Relaxed surfaces of AuGa (Pnma)

Miller indices refer to the conventional cell with roughly a = 6.2 Å, b = 3.4 Å, c = 6.3 Å. A slab's termination, or an adsorbate's site, needn't be the most stable one. Unless it was free, the lattice is the bulk crystal's, which may come from another functional.

A (011) slab (16 Au and 16 Ga atoms), relaxed in LDA:
32
Lattice="6.0612 0 0 0 7.1922 0 0 0 25.5311" pbc="T T F"
Ga 4.122 0.718 7.29
Ga 4.969 4.314 7.29
Au 0.047 2.138 8.026
Au 2.983 5.734 8.026
Au 3.021 2.874 8.184
Au 0.01 6.47 8.184
Ga 1.943 0.712 9.004
Ga 1.088 4.308 9.004
Ga 4.92 2.71 10.246
Ga 4.171 6.306 10.246
Au 0.084 0.556 11.03
Au 2.947 4.152 11.03
Au 3.046 1.23 11.337
Au 6.046 4.826 11.337
Ga 1.103 2.673 12.236
Ga 1.928 6.269 12.236
Ga 4.958 0.977 13.295
Ga 4.133 4.574 13.295
Au 3.015 2.421 14.194
Au 0.015 6.017 14.194
Au 5.977 3.095 14.501
Au 3.115 6.691 14.501
Ga 1.141 0.941 15.286
Ga 1.89 4.537 15.286
Ga 4.119 2.938 16.527
Ga 4.973 6.535 16.527
Au 3.04 0.777 17.347
Au 6.051 4.373 17.347
Au 6.014 1.513 17.505
Au 3.078 5.109 17.505
Ga 1.939 2.933 18.241
Ga 1.092 6.529 18.241

A (210) slab (20 Au and 20 Ga atoms), relaxed in LDA:
40
Lattice="6.2444 0 0 0 9.3637 0 0 0 24.5442" pbc="T T F"
Ga 0.409 2.208 7.296
Ga 2.714 6.889 7.296
Au 1.808 0.01 7.373
Au 1.314 4.692 7.373
Ga 3.74 3.873 7.731
Ga 5.627 8.554 7.731
Au 4.259 1.361 8.092
Au 5.107 6.043 8.092
Au 1.965 2.602 9.468
Au 1.157 7.283 9.468
Ga 2.687 0.037 9.778
Ga 0.436 4.718 9.778
Ga 5.787 1.899 10.122
Ga 3.58 6.581 10.122
Au 4.266 4.017 10.464
Au 5.1 8.699 10.464
Au 1.155 0.651 11.81
Au 1.967 5.333 11.81
Ga 2.643 2.751 12.036
Ga 0.479 7.433 12.036
Ga 5.765 4.651 12.508
Ga 3.602 9.333 12.508
Au 5.089 2.069 12.735
Au 4.278 6.751 12.735
Au 1.144 3.385 14.081
Au 1.978 8.067 14.081
Ga 0.458 0.821 14.422
Ga 2.665 5.503 14.422
Ga 3.558 2.684 14.766
Ga 5.809 7.365 14.766
Au 4.279 0.119 15.077
Au 5.087 4.8 15.077
Au 1.985 1.359 16.452
Au 1.137 6.041 16.452
Ga 0.618 3.529 16.813
Ga 2.504 8.211 16.813
Ga 5.836 0.512 17.249
Au 4.437 2.71 17.172
Ga 3.531 5.194 17.249
Au 4.93 7.392 17.172

A (110) slab (16 Au and 16 Ga atoms), relaxed in LDA:
32
Lattice="6.2444 0 0 0 7.0337 0 0 0 26.073" pbc="T T F"
Ga 6.216 3.656 7.352
Au 4.205 2.373 7.931
Au 1.217 5.717 7.886
Ga 3.599 4.865 8.007
Ga 2.577 0.61 8.553
Au 5.079 6.695 9.026
Au 1.844 3.076 9.21
Ga 5.826 2.032 9.826
Ga 0.374 4.939 10.248
Au 4.236 4.029 10.637
Au 1.208 0.342 10.858
Ga 3.628 6.536 11.191
Ga 2.678 2.279 11.679
Au 5.069 1.373 12.286
Au 1.963 4.808 12.323
Ga 5.742 3.94 12.741
Ga 0.502 6.715 13.332
Au 1.175 2.248 13.787
Au 4.281 5.847 13.75
Ga 3.567 1.342 14.394
Ga 2.616 4.119 14.882
Au 5.036 3.28 15.215
Au 2.008 6.626 15.436
Ga 5.87 5.716 15.825
Ga 0.418 1.589 16.247
Au 4.4 0.545 16.863
Au 1.165 3.959 17.047
Ga 3.667 3.011 17.52
Au 2.039 1.248 18.142
Ga 2.645 5.79 18.066
Au 5.027 4.938 18.187
Ga 0.029 6.999 18.721
